Relaxed structures: Fm-3m Al(100) on P-6m2 ZrTe(10-11)

17 cells of Al(100) on 7 of ZrTe(10-11), with [05-1] along [10-1-2]; the film is strained by +1.5% and −1.5% in the plane and +0.2% along its normal. The learned potential PET-MAD placed the film on the substrate, for up to three pairs of terminations. DFT then relaxed up to 6 Å on each side of the interface, with the rest of the substrate held and the rest of the film rigid, and the same atoms of each slab alone.

The interface (Al102Te35Zr35), relaxed in r2SCAN+rVV10:
172
Lattice="0 10.149 0 -13.2488 -5.0745 0 0 0 38.4" pbc="T T F"
Te -11.359 -1.157 7.684
Te -7.573 -1.157 7.684
Te -3.788 -1.157 7.684
Te -9.466 3.917 7.684
Te -5.681 3.917 7.684
Te -1.895 3.917 7.684
Te -0.003 8.992 7.684
Zr -9.464 -3.225 8.434
Zr -11.356 1.85 8.434
Zr -7.571 1.85 8.434
Zr -3.785 1.85 8.434
Zr 0 1.85 8.434
Zr -5.678 6.924 8.434
Zr -1.893 6.924 8.434
Te -11.355 -4.195 10.357
Te -9.463 0.879 10.357
Te -5.677 0.879 10.357
Te -1.892 0.879 10.357
Te -7.57 5.954 10.357
Te -3.785 5.954 10.357
Te 0.001 5.954 10.357
Zr -11.355 -1.317 10.67
Zr -7.57 -1.317 10.67
Zr -3.784 -1.317 10.67
Zr -9.463 3.757 10.67
Zr -5.677 3.757 10.67
Zr -1.892 3.757 10.67
Zr 0.001 8.832 10.67
Te -9.463 -2.051 12.832
Te -5.678 -2.051 12.832
Te -11.356 3.023 12.832
Te -7.571 3.023 12.832
Te -3.785 3.023 12.832
Te 0 3.023 12.832
Te -1.893 8.098 12.832
Zr -11.356 -4.236 13.249
Zr -9.463 0.839 13.249
Zr -5.678 0.839 13.249
Zr -1.893 0.839 13.249
Zr -7.571 5.913 13.249
Zr -3.785 5.913 13.249
Zr 0 5.913 13.249
Te -3.786 0.092 15.272
Te -5.673 5.18 15.306
Te -1.889 5.194 15.33
Te -13.247 -4.961 15.355
Te -11.357 0.112 15.362
Te -7.575 0.09 15.353
Te -9.469 5.174 15.355
Zr -7.527 2.982 15.73
Zr -3.774 2.987 15.717
Zr -13.242 -2.076 15.772
Zr -9.488 -2.1 15.791
Zr -5.708 -2.1 15.763
Zr -11.344 2.98 15.794
Zr -1.897 8.065 15.783
Te -9.349 2.218 17.793
Te -5.622 2.234 17.789
Te -1.92 2.359 17.82
Te -3.838 7.348 17.845
Te -11.388 -2.763 17.912
Te -7.598 7.23 17.858
Te -0.004 7.359 17.883
Zr -3.718 0.037 18.131
Zr -5.667 5.032 18.213
Zr -7.305 -0.061 18.346
Zr -0.181 0.109 18.33
Zr -9.61 5.033 18.331
Zr -2.01 5.169 18.284
Zr -11.218 0.121 18.375
Al -4.09 3.517 20.272
Al -10.397 2.468 20.542
Al -7.897 4.125 20.503
Al -5.03 -0.686 20.572
Al -9.017 0.061 20.61
Al -11.749 4.81 20.593
Al -3.157 6.755 20.638
Al -1.013 8.535 20.602
Al -7.306 -2.111 20.654
Al -2.598 0.699 20.653
Al -12.75 0.896 20.666
Al -6.64 1.606 20.686
Al -0.18 1.978 20.708
Al -11.254 -1.419 20.791
Al -9.538 6.408 20.814
Al -1.66 4.425 20.922
Al -5.689 5.696 20.895
Al -4.572 1.191 22.625
Al -8.485 2.072 22.632
Al -12.281 2.923 22.625
Al -6.08 3.545 22.623
Al -2.948 8.911 22.633
Al -11.531 -3.397 22.716
Al -9.208 -1.788 22.721
Al -6.912 -0.278 22.741
Al -0.602 0.191 22.744
Al -2.196 2.543 22.696
Al -9.941 4.418 22.708
Al -3.72 5.004 22.744
Al -7.629 5.951 22.741
Al -1.36 6.512 22.75
Al -5.297 7.561 22.682
Al -13.071 -0.986 22.822
Al -10.785 0.545 22.76
Al -7.242 -2.273 24.698
Al -11.13 -1.403 24.73
Al -4.92 -0.733 24.684
Al -8.811 0.131 24.719
Al -2.56 0.667 24.695
Al -12.703 0.995 24.725
Al -6.472 1.624 24.686
Al -0.242 2.172 24.718
Al -10.362 2.501 24.69
Al -4.13 3.078 24.679
Al -8.001 3.985 24.685
Al -1.792 4.572 24.734
Al -11.912 4.855 24.705
Al -5.678 5.48 24.705
Al -9.586 6.363 24.71
Al -3.364 6.972 24.686
Al -1.014 8.449 24.693
Al -11.53 -3.329 26.72
Al -9.192 -1.836 26.72
Al -13.089 -0.941 26.72
Al -6.854 -0.344 26.72
Al -0.619 0.253 26.72
Al -10.751 0.552 26.72
Al -4.516 1.149 26.72
Al -8.413 2.044 26.72
Al -2.178 2.641 26.72
Al -12.309 2.94 26.72
Al -6.075 3.537 26.72
Al -9.972 4.432 26.72
Al -3.737 5.029 26.72
Al -7.633 5.925 26.72
Al -1.399 6.522 26.72
Al -5.295 7.417 26.72
Al -2.957 8.91 26.72
Al -7.247 -2.286 28.733
Al -11.144 -1.39 28.733
Al -4.909 -0.793 28.733
Al -8.806 0.102 28.733
Al -2.571 0.699 28.733
Al -12.702 0.998 28.733
Al -6.468 1.595 28.733
Al -0.233 2.192 28.733
Al -10.364 2.49 28.733
Al -4.13 3.087 28.733
Al -8.026 3.983 28.733
Al -1.792 4.58 28.733
Al -11.923 4.878 28.733
Al -5.688 5.476 28.733
Al -9.585 6.371 28.733
Al -3.35 6.968 28.733
Al -1.012 8.46 28.733
Al -11.532 -3.332 30.762
Al -9.194 -1.839 30.762
Al -13.091 -0.944 30.762
Al -6.856 -0.347 30.762
Al -0.621 0.25 30.762
Al -10.753 0.549 30.762
Al -4.518 1.145 30.762
Al -8.415 2.041 30.762
Al -2.18 2.638 30.762
Al -12.312 2.937 30.762
Al -6.077 3.533 30.762
Al -9.973 4.429 30.762
Al -3.739 5.026 30.762
Al -7.636 5.921 30.762
Al -1.401 6.518 30.762
Al -5.297 7.414 30.762
Al -2.959 8.906 30.762

The strained slab of Fm-3m Al(100) alone (Al102), relaxed in r2SCAN+rVV10:
102
Lattice="0 10.149 0 -13.2488 -5.0745 0 0 0 24" pbc="T T F"
Al -7.234 -2.273 6.94
Al -11.131 -1.378 6.94
Al -4.896 -0.781 6.94
Al -8.793 0.115 6.94
Al -2.558 0.712 6.94
Al -12.69 1.01 6.94
Al -6.455 1.607 6.94
Al -0.22 2.204 6.94
Al -10.351 2.503 6.94
Al -4.117 3.1 6.94
Al -8.014 3.995 6.94
Al -1.779 4.592 6.94
Al -11.91 4.891 6.94
Al -5.675 5.488 6.94
Al -9.572 6.383 6.94
Al -3.337 6.98 6.94
Al -0.999 8.473 6.94
Al -11.52 -3.318 8.983
Al -9.182 -1.826 8.983
Al -13.079 -0.93 8.983
Al -6.844 -0.333 8.983
Al -0.61 0.264 8.983
Al -10.741 0.562 8.983
Al -4.506 1.159 8.983
Al -8.403 2.055 8.983
Al -2.168 2.652 8.983
Al -12.3 2.95 8.983
Al -6.065 3.547 8.983
Al -9.962 4.443 8.983
Al -3.727 5.04 8.983
Al -7.624 5.936 8.983
Al -1.389 6.532 8.983
Al -5.286 7.428 8.983
Al -2.948 8.921 8.983
Al -7.234 -2.273 10.982
Al -11.13 -1.378 10.982
Al -4.896 -0.781 10.982
Al -8.793 0.115 10.982
Al -2.558 0.712 10.982
Al -12.689 1.01 10.982
Al -6.455 1.607 10.982
Al -0.22 2.204 10.982
Al -10.351 2.503 10.982
Al -4.117 3.1 10.982
Al -8.013 3.995 10.982
Al -1.778 4.592 10.982
Al -11.91 4.891 10.982
Al -5.675 5.488 10.982
Al -9.572 6.383 10.982
Al -3.337 6.98 10.982
Al -0.999 8.473 10.982
Al -11.52 -3.318 13.01
Al -9.182 -1.825 13.01
Al -13.078 -0.93 13.01
Al -6.843 -0.333 13.01
Al -0.609 0.264 13.01
Al -10.74 0.563 13.01
Al -4.505 1.16 13.01
Al -8.402 2.055 13.01
Al -2.167 2.652 13.01
Al -12.299 2.951 13.01
Al -6.064 3.548 13.01
Al -9.961 4.443 13.01
Al -3.726 5.04 13.01
Al -7.623 5.936 13.01
Al -1.388 6.533 13.01
Al -5.285 7.428 13.01
Al -2.947 8.921 13.01
Al -7.236 -2.274 15.023
Al -11.133 -1.379 15.023
Al -4.898 -0.782 15.023
Al -8.795 0.114 15.023
Al -2.56 0.711 15.023
Al -12.692 1.009 15.023
Al -6.457 1.606 15.023
Al -0.222 2.203 15.023
Al -10.354 2.502 15.023
Al -4.119 3.099 15.023
Al -8.016 3.994 15.023
Al -1.781 4.591 15.023
Al -11.912 4.89 15.023
Al -5.678 5.487 15.023
Al -9.574 6.382 15.023
Al -3.34 6.979 15.023
Al -1.002 8.472 15.023
Al -11.522 -3.321 17.052
Al -9.184 -1.828 17.052
Al -13.08 -0.933 17.052
Al -6.845 -0.336 17.052
Al -0.611 0.261 17.052
Al -10.742 0.56 17.052
Al -4.508 1.157 17.052
Al -8.404 2.052 17.052
Al -2.17 2.649 17.052
Al -12.301 2.948 17.052
Al -6.066 3.545 17.052
Al -9.963 4.44 17.052
Al -3.728 5.037 17.052
Al -7.625 5.933 17.052
Al -1.39 6.53 17.052
Al -5.287 7.425 17.052
Al -2.949 8.918 17.052
